Relaxed structures: amorphous Sc0.6Si0.4O1.46N0.16 on GaN

The learned potential PET-MAD made the insulator by melting and quenching. DFT then relaxed each cell, the stacks only partly.

A periodic stack with two interfaces, and hydrogen caps where the channel is cut (Ga120H18N129O72Sc27Si18), relaxed in r2SCAN:
384
Lattice="9.5674 5.5237 0 -9.5674 5.5237 0 0 0 46.7348" pbc="T T T"
Ga 1.562 2.748 0.006
Ga -0.006 5.559 0.013
Ga 1.606 8.281 0.011
Ga -4.788 2.797 0.069
Ga -1.558 2.757 0.09
Ga -9.543 5.532 0.097
Ga -4.774 8.256 0.077
N -4.787 4.646 0.645
N -1.588 4.614 0.623
N 1.588 4.63 0.597
N 4.829 4.621 0.589
N 7.947 4.63 0.634
N 3.194 7.311 0.571
N -0.024 7.402 0.637
N 0 1.841 0.719
N 3.174 1.839 0.672
N -3.185 1.871 0.659
N -7.942 4.586 0.65
N -3.152 7.372 0.659
Ga -3.188 1.84 2.606
Ga 0.005 1.844 2.629
Ga -7.962 4.6 2.594
Ga -4.786 4.619 2.588
Ga -1.594 4.61 2.586
Ga 1.598 4.61 2.561
Ga 4.789 4.611 2.563
Ga 7.962 4.6 2.584
Ga 3.185 7.348 2.556
Ga -6.383 7.36 2.595
Ga -3.177 7.367 2.589
Ga -0.009 7.374 2.58
N 0 0 3.237
N -4.784 2.762 3.237
N -1.595 2.762 3.237
N 1.595 2.762 3.237
N 4.784 2.762 3.237
N -6.378 5.524 3.237
N -3.189 5.524 3.237
N 0 5.524 3.237
N 3.189 5.524 3.237
N 6.378 5.524 3.237
N -1.595 8.286 3.237
N 1.595 8.286 3.237
Ga 0 0 5.194
Ga -4.784 2.762 5.194
Ga -1.595 2.762 5.194
Ga 1.595 2.762 5.194
Ga 4.784 2.762 5.194
Ga -6.378 5.524 5.194
Ga -3.189 5.524 5.194
Ga 0 5.524 5.194
Ga 3.189 5.524 5.194
Ga 6.378 5.524 5.194
Ga -1.595 8.286 5.194
Ga 1.595 8.286 5.194
N -3.189 1.841 5.835
N 0 1.841 5.835
N 3.189 1.841 5.835
N -7.973 4.603 5.835
N -4.784 4.603 5.835
N -1.595 4.603 5.835
N 1.595 4.603 5.835
N 4.784 4.603 5.835
N 7.973 4.603 5.835
N -3.189 7.365 5.835
N 0 7.365 5.835
N 3.189 7.365 5.835
Ga -3.189 1.841 7.791
Ga 0 1.841 7.791
Ga 3.189 1.841 7.791
Ga -7.973 4.603 7.791
Ga -4.784 4.603 7.791
Ga -1.595 4.603 7.791
Ga 1.595 4.603 7.791
Ga 4.784 4.603 7.791
Ga 7.973 4.603 7.791
Ga -3.189 7.365 7.791
Ga 0 7.365 7.791
Ga 3.189 7.365 7.791
N 0 0 8.432
N -4.784 2.762 8.432
N -1.595 2.762 8.432
N 1.595 2.762 8.432
N 4.784 2.762 8.432
N -6.378 5.524 8.432
N -3.189 5.524 8.432
N 0 5.524 8.432
N 3.189 5.524 8.432
N 6.378 5.524 8.432
N -1.595 8.286 8.432
N 1.595 8.286 8.432
Ga 0 0 10.389
Ga -4.784 2.762 10.389
Ga -1.595 2.762 10.389
Ga 1.595 2.762 10.389
Ga 4.784 2.762 10.389
Ga -6.378 5.524 10.389
Ga -3.189 5.524 10.389
Ga 0 5.524 10.389
Ga 3.189 5.524 10.389
Ga 6.378 5.524 10.389
Ga -1.595 8.286 10.389
Ga 1.595 8.286 10.389
N -3.189 1.841 11.029
N 0 1.841 11.029
N 3.189 1.841 11.029
N -7.973 4.603 11.029
N -4.784 4.603 11.029
N -1.595 4.603 11.029
N 1.595 4.603 11.029
N 4.784 4.603 11.029
N 7.973 4.603 11.029
N -3.189 7.365 11.029
N 0 7.365 11.029
N 3.189 7.365 11.029
H -3.189 1.841 12.049
H 0 1.841 12.049
H 3.189 1.841 12.049
H -7.973 4.603 12.049
H -1.595 4.603 12.049
H 4.784 4.603 12.049
H -3.189 7.365 12.049
H 0 7.365 12.049
H 3.189 7.365 12.049
H -3.189 1.841 16.009
H 0 1.841 16.009
H 3.189 1.841 16.009
H -7.973 4.603 16.009
H -1.595 4.603 16.009
H 4.784 4.603 16.009
H -3.189 7.365 16.009
H 0 7.365 16.009
H 3.189 7.365 16.009
N -3.189 1.841 17.029
N 0 1.841 17.029
N 3.189 1.841 17.029
N -7.973 4.603 17.029
N -4.784 4.603 17.029
N -1.595 4.603 17.029
N 1.595 4.603 17.029
N 4.784 4.603 17.029
N 7.973 4.603 17.029
N -3.189 7.365 17.029
N 0 7.365 17.029
N 3.189 7.365 17.029
Ga 0 0 17.669
Ga -4.784 2.762 17.669
Ga -1.595 2.762 17.669
Ga 1.595 2.762 17.669
Ga 4.784 2.762 17.669
Ga -6.378 5.524 17.669
Ga -3.189 5.524 17.669
Ga 0 5.524 17.669
Ga 3.189 5.524 17.669
Ga 6.378 5.524 17.669
Ga -1.595 8.286 17.669
Ga 1.595 8.286 17.669
N 0 0 19.626
N -4.784 2.762 19.626
N -1.595 2.762 19.626
N 1.595 2.762 19.626
N 4.784 2.762 19.626
N -6.378 5.524 19.626
N -3.189 5.524 19.626
N 0 5.524 19.626
N 3.189 5.524 19.626
N 6.378 5.524 19.626
N -1.595 8.286 19.626
N 1.595 8.286 19.626
Ga -3.189 1.841 20.266
Ga 0 1.841 20.266
Ga 3.189 1.841 20.266
Ga -7.973 4.603 20.266
Ga -4.784 4.603 20.266
Ga -1.595 4.603 20.266
Ga 1.595 4.603 20.266
Ga 4.784 4.603 20.266
Ga 7.973 4.603 20.266
Ga -3.189 7.365 20.266
Ga 0 7.365 20.266
Ga 3.189 7.365 20.266
N -3.189 1.841 22.223
N 0 1.841 22.223
N 3.189 1.841 22.223
N -7.973 4.603 22.223
N -4.784 4.603 22.223
N -1.595 4.603 22.223
N 1.595 4.603 22.223
N 4.784 4.603 22.223
N 7.973 4.603 22.223
N -3.189 7.365 22.223
N 0 7.365 22.223
N 3.189 7.365 22.223
Ga 0 0 22.863
Ga -4.784 2.762 22.863
Ga -1.595 2.762 22.863
Ga 1.595 2.762 22.863
Ga 4.784 2.762 22.863
Ga -6.378 5.524 22.863
Ga -3.189 5.524 22.863
Ga 0 5.524 22.863
Ga 3.189 5.524 22.863
Ga 6.378 5.524 22.863
Ga -1.595 8.286 22.863
Ga 1.595 8.286 22.863
N 0 0 24.82
N -4.784 2.762 24.82
N -1.595 2.762 24.82
N 1.595 2.762 24.82
N 4.784 2.762 24.82
N -6.378 5.524 24.82
N -3.189 5.524 24.82
N 0 5.524 24.82
N 3.189 5.524 24.82
N 6.378 5.524 24.82
N -1.595 8.286 24.82
N 1.595 8.286 24.82
Ga 0.006 1.844 25.419
Ga 1.608 10.118 25.446
Ga 3.191 1.854 25.481
Ga -4.789 4.59 25.46
Ga -1.589 4.609 25.462
Ga 1.572 4.6 25.469
Ga 4.791 4.617 25.457
Ga -3.183 7.374 25.505
Ga -0.006 7.36 25.504
Ga 3.189 7.369 25.458
Ga 6.377 7.36 25.45
Ga -1.608 10.114 25.471
N 0.021 1.816 27.347
N -3.165 1.827 27.388
N -4.814 4.549 27.401
N -7.931 4.583 27.392
N -1.61 4.595 27.405
N 1.52 4.58 27.414
N 4.808 4.677 27.399
N 3.189 7.353 27.404
N -1.608 10.093 27.44
N 3.208 1.898 27.465
N -3.187 7.38 27.511
N -0.013 7.352 27.462
Ga -1.576 2.745 27.93
Ga 0.024 11.001 27.879
Ga -6.353 5.55 28.043
Ga -3.228 5.487 28.002
Ga 3.132 5.513 27.95
Ga 1.567 2.755 28.068
Ga 4.806 2.857 28.082
Ga 6.423 5.548 28.108
Ga 4.799 8.225 28.076
Ga 1.606 8.257 28.052
Ga -0.055 5.516 28.204
Ga -1.567 8.278 28.218
O 0.122 0.09 29.74
O 2.877 5.163 29.745
O -1.365 2.54 29.804
O -3.383 5.195 29.797
O 4.943 3.422 29.86
O -6.312 5.66 29.868
O 4.948 7.754 29.854
O 1.642 8.267 29.894
O 1.163 2.562 29.971
O 6.722 5.731 30.022
N -0.27 5.476 30.091
O -1.329 8.455 30.071
Si -0.113 1.608 30.357
Si 4.009 4.454 30.646
Sc -7.492 4.386 30.939
Sc -1.936 4.393 30.93
Si 5.774 6.821 30.868
Sc 0.176 7.325 31.112
Sc -4.688 5.761 31.214
Sc 1.058 4.426 31.25
Sc -1.311 10.067 31.308
O 2.987 3.639 31.649
O 4.678 5.692 31.577
O -0.416 1.069 31.857
O -3.027 2.15 32.004
O -5.847 4.388 32.043
O 0.486 9.244 32.059
O -4.724 7.539 32.216
O 1.52 6.06 32.278
O -2.808 5.506 32.371
O -0.567 3.885 32.461
Si 3.486 2.621 32.883
O -2.328 9.598 32.948
O 2.391 1.496 33.171
O -0.896 7.191 33.24
Sc -1.353 2.123 33.315
Sc 3.185 6.014 33.405
Sc -3.032 7.659 33.38
O 3.879 3.832 33.877
O 2.673 7.97 33.889
Sc -5.402 4.077 33.961
Sc -1.419 5.298 33.986
Sc 0.642 8.393 34.036
O -4.372 5.907 34.369
O 7.053 6.511 34.698
O 0.02 10.16 34.787
O 0.205 2.117 34.934
Sc 7.547 4.593 34.91
Sc -7.929 6.207 34.898
N -1.985 3.481 34.996
O 4.959 8.066 34.967
N -3.236 8.425 35.329
O 0.346 4.766 35.36
O 3.329 5.737 35.352
Si -3.109 2.304 35.51
N -6.456 4.842 35.557
Si -5.295 6.109 35.748
O 3.343 1.95 35.793
Si -0.436 3.341 35.792
Sc 4.322 3.864 35.864
O 1.046 7.376 35.861
N -1.478 6.353 36.05
Sc 3.106 7.562 36.023
Si 0.144 6.12 36.423
Si -2.826 7.229 36.529
O -4.129 6.239 36.878
O 5.511 5.091 36.977
O -3.274 2.089 37.091
O -0.479 3.162 37.365
O 0.73 5.706 37.884
Si 5.437 6.447 37.885
O 3.788 6.879 37.922
O -2.703 7.978 37.991
O 4.16 2.634 38.956
Sc -0.679 4.239 38.989
Si -3.826 7.956 39.141
Sc 2.418 5.975 39.366
N 6.111 6.399 39.42
O -1.289 6.056 39.824
O -3.845 6.593 40.096
O 6.13 3.643 40.205
O -2.673 4.03 40.217
O 1.001 4.653 40.208
O 3.889 4.976 40.386
Si 5.537 5.179 40.424
O -0.41 2.617 40.495
Si -2.662 5.615 40.686
O 1.755 7.202 40.77
Sc -2.408 2.011 40.98
Sc 3.892 2.699 41.045
Si 0.668 3.485 41.357
Sc -0.086 6.244 41.408
O 6.098 5.744 41.835
O 2.059 2.919 41.878
N -2.284 6.051 42.283
O -0.064 4.425 42.459
Sc 2.219 8.185 42.459
O -5.874 6.663 42.614
O 4.791 3.504 42.655
O -5.576 4.059 42.737
O -7.931 4.697 42.721
O -1.18 0.972 42.8
O 0.209 7.701 42.787
N -3.055 2.784 42.929
O 3.938 7.148 42.94
Si -6.499 5.341 43.288
Si -4.666 2.88 43.447
Sc 4.889 5.344 43.459
Sc -0.33 10.27 43.478
Sc -1.756 4.602 43.729
Sc -3.317 7.333 43.765
Si -2.144 1.657 43.917
Sc 3.099 2.891 43.958
Si -0.108 7.443 44.4
O 6.502 6.009 44.724
N -1.525 8.348 44.678
O 3.443 4.937 44.786
O -0.227 5.861 44.85
O -6.485 5.487 44.868
O -3.062 5.636 44.87
O 1.336 8.074 44.896
O -1.505 2.747 44.959
O 1.539 2.698 44.962
O -4.763 2.96 45.017
O -4.752 7.972 45.016
O 9.509 5.551 45.051
Ga 3.205 5.444 46.573
Ga -1.629 8.345 46.638
Ga -6.385 5.544 46.693
Ga -3.196 5.547 46.717
Ga 6.408 5.593 46.704

A periodic stack with two interfaces, and hydrogen caps where the channel is cut (Ga120H18N129O72Sc27Si18), relaxed in r2SCAN:
384
Lattice="9.5674 5.5237 0 -9.5674 5.5237 0 0 0 45.9703" pbc="T T T"
Ga 1.605 2.715 0.028
Ga -4.805 2.795 0.045
Ga -6.39 5.563 0.017
Ga 3.236 5.529 0.136
Ga -1.59 8.217 0.051
Ga 1.605 8.3 0.15
N -0.022 1.832 0.617
N -3.184 1.915 0.642
N 3.259 1.89 0.623
N -8.004 4.635 0.64
N -1.603 4.633 0.614
N 1.617 4.571 0.622
N -1.602 10.097 0.575
N -4.835 4.614 0.705
N 4.852 4.622 0.653
N -3.177 7.327 0.651
N 0.015 7.342 0.656
N 3.193 7.385 0.744
Ga -0.011 1.84 2.569
Ga -3.186 1.856 2.583
Ga 3.207 1.852 2.575
Ga -7.979 4.617 2.595
Ga -4.792 4.604 2.616
Ga -1.601 4.604 2.568
Ga 1.594 4.595 2.593
Ga 4.803 4.598 2.592
Ga 7.974 4.603 2.563
Ga -3.196 7.357 2.589
Ga -0.002 7.358 2.611
Ga 3.197 7.372 2.649
N 0 0 3.237
N -4.784 2.762 3.237
N -1.595 2.762 3.237
N 1.595 2.762 3.237
N 4.784 2.762 3.237
N -6.378 5.524 3.237
N -3.189 5.524 3.237
N 0 5.524 3.237
N 3.189 5.524 3.237
N 6.378 5.524 3.237
N -1.595 8.286 3.237
N 1.595 8.286 3.237
Ga 0 0 5.194
Ga -4.784 2.762 5.194
Ga -1.595 2.762 5.194
Ga 1.595 2.762 5.194
Ga 4.784 2.762 5.194
Ga -6.378 5.524 5.194
Ga -3.189 5.524 5.194
Ga 0 5.524 5.194
Ga 3.189 5.524 5.194
Ga 6.378 5.524 5.194
Ga -1.595 8.286 5.194
Ga 1.595 8.286 5.194
N -3.189 1.841 5.835
N 0 1.841 5.835
N 3.189 1.841 5.835
N -7.973 4.603 5.835
N -4.784 4.603 5.835
N -1.595 4.603 5.835
N 1.595 4.603 5.835
N 4.784 4.603 5.835
N 7.973 4.603 5.835
N -3.189 7.365 5.835
N 0 7.365 5.835
N 3.189 7.365 5.835
Ga -3.189 1.841 7.792
Ga 0 1.841 7.792
Ga 3.189 1.841 7.792
Ga -7.973 4.603 7.792
Ga -4.784 4.603 7.792
Ga -1.595 4.603 7.792
Ga 1.595 4.603 7.792
Ga 4.784 4.603 7.792
Ga 7.973 4.603 7.792
Ga -3.189 7.365 7.792
Ga 0 7.365 7.792
Ga 3.189 7.365 7.792
N 0 0 8.432
N -4.784 2.762 8.432
N -1.595 2.762 8.432
N 1.595 2.762 8.432
N 4.784 2.762 8.432
N -6.378 5.524 8.432
N -3.189 5.524 8.432
N 0 5.524 8.432
N 3.189 5.524 8.432
N 6.378 5.524 8.432
N -1.595 8.286 8.432
N 1.595 8.286 8.432
Ga 0 0 10.389
Ga -4.784 2.762 10.389
Ga -1.595 2.762 10.389
Ga 1.595 2.762 10.389
Ga 4.784 2.762 10.389
Ga -6.378 5.524 10.389
Ga -3.189 5.524 10.389
Ga 0 5.524 10.389
Ga 3.189 5.524 10.389
Ga 6.378 5.524 10.389
Ga -1.595 8.286 10.389
Ga 1.595 8.286 10.389
N -3.189 1.841 11.029
N 0 1.841 11.029
N 3.189 1.841 11.029
N -7.973 4.603 11.029
N -4.784 4.603 11.029
N -1.595 4.603 11.029
N 1.595 4.603 11.029
N 4.784 4.603 11.029
N 7.973 4.603 11.029
N -3.189 7.365 11.029
N 0 7.365 11.029
N 3.189 7.365 11.029
H -3.189 1.841 12.049
H 0 1.841 12.049
H 3.189 1.841 12.049
H -7.973 4.603 12.049
H -1.595 4.603 12.049
H 4.784 4.603 12.049
H -3.189 7.365 12.049
H 0 7.365 12.049
H 3.189 7.365 12.049
H -3.189 1.841 16.009
H 0 1.841 16.009
H 3.189 1.841 16.009
H -7.973 4.603 16.009
H -1.595 4.603 16.009
H 4.784 4.603 16.009
H -3.189 7.365 16.009
H 0 7.365 16.009
H 3.189 7.365 16.009
N -3.189 1.841 17.029
N 0 1.841 17.029
N 3.189 1.841 17.029
N -7.973 4.603 17.029
N -4.784 4.603 17.029
N -1.595 4.603 17.029
N 1.595 4.603 17.029
N 4.784 4.603 17.029
N 7.973 4.603 17.029
N -3.189 7.365 17.029
N 0 7.365 17.029
N 3.189 7.365 17.029
Ga 0 0 17.669
Ga -4.784 2.762 17.669
Ga -1.595 2.762 17.669
Ga 1.595 2.762 17.669
Ga 4.784 2.762 17.669
Ga -6.378 5.524 17.669
Ga -3.189 5.524 17.669
Ga 0 5.524 17.669
Ga 3.189 5.524 17.669
Ga 6.378 5.524 17.669
Ga -1.595 8.286 17.669
Ga 1.595 8.286 17.669
N 0 0 19.626
N -4.784 2.762 19.626
N -1.595 2.762 19.626
N 1.595 2.762 19.626
N 4.784 2.762 19.626
N -6.378 5.524 19.626
N -3.189 5.524 19.626
N 0 5.524 19.626
N 3.189 5.524 19.626
N 6.378 5.524 19.626
N -1.595 8.286 19.626
N 1.595 8.286 19.626
Ga -3.189 1.841 20.266
Ga 0 1.841 20.266
Ga 3.189 1.841 20.266
Ga -7.973 4.603 20.266
Ga -4.784 4.603 20.266
Ga -1.595 4.603 20.266
Ga 1.595 4.603 20.266
Ga 4.784 4.603 20.266
Ga 7.973 4.603 20.266
Ga -3.189 7.365 20.266
Ga 0 7.365 20.266
Ga 3.189 7.365 20.266
N -3.189 1.841 22.223
N 0 1.841 22.223
N 3.189 1.841 22.223
N -7.973 4.603 22.223
N -4.784 4.603 22.223
N -1.595 4.603 22.223
N 1.595 4.603 22.223
N 4.784 4.603 22.223
N 7.973 4.603 22.223
N -3.189 7.365 22.223
N 0 7.365 22.223
N 3.189 7.365 22.223
Ga 0 0 22.863
Ga -4.784 2.762 22.863
Ga -1.595 2.762 22.863
Ga 1.595 2.762 22.863
Ga 4.784 2.762 22.863
Ga -6.378 5.524 22.863
Ga -3.189 5.524 22.863
Ga 0 5.524 22.863
Ga 3.189 5.524 22.863
Ga 6.378 5.524 22.863
Ga -1.595 8.286 22.863
Ga 1.595 8.286 22.863
N 0 0 24.82
N -4.784 2.762 24.82
N -1.595 2.762 24.82
N 1.595 2.762 24.82
N 4.784 2.762 24.82
N -6.378 5.524 24.82
N -3.189 5.524 24.82
N 0 5.524 24.82
N 3.189 5.524 24.82
N 6.378 5.524 24.82
N -1.595 8.286 24.82
N 1.595 8.286 24.82
Ga 3.171 1.847 25.441
Ga -4.775 4.605 25.433
Ga -3.188 7.369 25.437
Ga 3.18 7.352 25.449
Ga -3.169 1.839 25.453
Ga -0.004 1.847 25.509
Ga -1.582 4.607 25.499
Ga 1.597 4.6 25.488
Ga 4.766 4.596 25.465
Ga 0.014 7.365 25.466
Ga -1.593 10.122 25.473
Ga 1.576 10.126 25.466
N 3.133 1.817 27.358
N 4.732 4.538 27.415
N -4.75 4.598 27.385
N 1.601 4.593 27.412
N 3.195 7.337 27.378
N 6.424 7.335 27.396
N -3.179 7.365 27.39
N 0.059 7.397 27.401
N -1.622 10.081 27.437
N 1.54 10.146 27.43
N -0.049 1.851 27.464
N -1.573 4.653 27.489
Ga -6.407 5.516 27.921
Ga 4.818 8.235 27.911
Ga 6.322 5.486 27.99
Ga -3.183 5.552 28.011
Ga -4.823 8.196 27.989
Ga -1.552 8.224 28
Ga 3.168 5.509 28.105
Ga 9.5 5.537 28.113
Ga 0.079 5.558 28.137
Ga 1.653 8.313 28.07
Ga -1.62 2.804 28.169
Ga 1.561 2.769 28.162
O -6.108 5.172 29.743
O 4.845 8.094 29.738
O 6.1 5.282 29.805
O -5.087 7.66 29.776
O 9.102 5.584 29.948
O 0.415 5.998 29.851
O -1.509 8.036 29.901
O 2.181 8.498 29.882
N 1.529 2.809 30.016
O -1.678 3.021 30.007
O 3.251 5.481 29.987
O -3.316 6.013 30.041
Si -5.833 3.474 30.571
Si -5.037 6.087 30.689
Sc 3.235 3.416 30.817
Sc 7.578 4.459 30.784
Sc -0.002 1.863 30.885
Sc 1.71 6.747 31.005
Si -2.269 7.018 30.986
Sc 4.913 6.23 31.256
N -4.726 4.543 31.548
Sc -2.541 3.944 31.64
O 3.471 7.81 31.78
O -3.037 8.196 31.798
O -1.638 5.863 31.939
O -5.887 6.97 31.874
O 3.961 4.651 32.33
N 6.761 5.45 32.37
O 1.035 1.109 32.519
O -1.239 2.427 32.482
O -3.646 2.299 32.833
O 0.886 6.978 32.885
Si -2.322 1.357 33.137
Si -6.994 6.552 33.052
Sc 5.656 3.922 33.313
Sc -5.241 3.497 33.353
O -6.695 5.052 33.53
O 0.636 3.977 33.836
O 2.615 2.233 34.13
Sc -0.493 5.543 34.074
O -2.318 4.525 34.287
Si 1.544 7.411 34.339
Sc 0.307 2.091 34.399
O -1.547 0.989 34.517
O 3.046 7.977 34.491
O -2.313 8.916 34.482
Sc 2.635 4.279 34.631
O -3.705 6.672 34.781
O 0.76 8.724 34.905
O 4.655 4.451 34.96
O 1.428 6.003 35.118
Sc -0.741 10.133 35.087
O -4.873 4.311 35.193
Si -3.474 5.096 35.285
O -8.612 5.759 35.407
Sc -7.111 4.334 35.453
Si -2.603 7.654 35.469
O -1.2 6.915 35.758
O 0.424 2.508 36.432
O 2.809 3.701 36.576
O -3.08 5.171 36.841
O -3.193 8.203 36.889
Sc 4.894 4.074 36.961
N -0.977 10.099 37.059
Sc 0.593 0.526 37.431
Si 1.483 3.251 37.424
O -7.559 4.405 37.461
O 6.078 5.756 37.806
Sc -1.223 8.03 37.921
O 0.918 4.487 38.233
Si -2.542 5.013 38.347
Si 7.557 5.191 38.262
O 1.829 1.977 38.447
O 3.584 7.973 38.484
O -1.937 3.555 38.581
O 0.801 7.839 38.631
Si 2.154 8.795 38.664
O -1.04 0.808 38.932
O 4.41 4.174 38.885
N -1.537 6.257 38.99
Sc 4.578 6.358 39.238
O -2.27 9.405 39.257
O -3.804 5.189 39.437
Sc 0.534 5.906 39.464
O 2.546 5.876 40.006
O 2.447 9.588 40.034
Sc -1.645 2.398 40.098
Sc -5.113 3.817 40.134
Sc 2.014 2.461 40.405
Sc 5.489 3.584 40.398
O 5.653 7.694 40.364
O 0.196 3.133 40.776
Sc -2.422 5.849 40.927
O 3.988 2.444 41.068
O 4.662 5.248 41.311
Si 3.061 5.498 41.485
O -0.266 6.005 41.532
O -2.069 3.985 41.67
O -2.927 7.585 41.794
O 1.847 1.178 41.95
O -1.737 1.269 41.991
O -4.783 4.517 41.981
O 2.277 4.222 42.139
O 2.707 6.952 42.236
Sc -0.179 4.033 42.55
O -2.115 9.778 42.633
Sc -3.029 2.67 42.849
Sc 3.494 2.629 42.935
Sc 0.174 7.111 43.116
Si 8.014 5.693 43.165
Si -2.833 8.402 43.205
Si -5.122 4.663 43.539
Si -8.025 6.273 43.462
Si 3.185 7.335 43.749
N 0.03 0.059 43.917
N -6.507 5.575 44.048
N -4.322 8.48 44.002
O -1.472 3.128 44.055
O 0.188 5.481 44.116
O -1.556 7.813 44.134
N 4.457 8.461 44.059
O 1.666 2.318 44.157
O -3.735 5.246 44.194
O 6.855 6.181 44.232
O 1.735 7.985 44.261
O 3.537 5.888 44.35
Ga -1.579 2.803 45.871
Ga 9.536 5.516 45.869
Ga 6.393 5.605 45.942
Ga -4.673 8.327 45.865
Ga -3.246 5.494 45.959
Ga 0.019 5.493 45.962
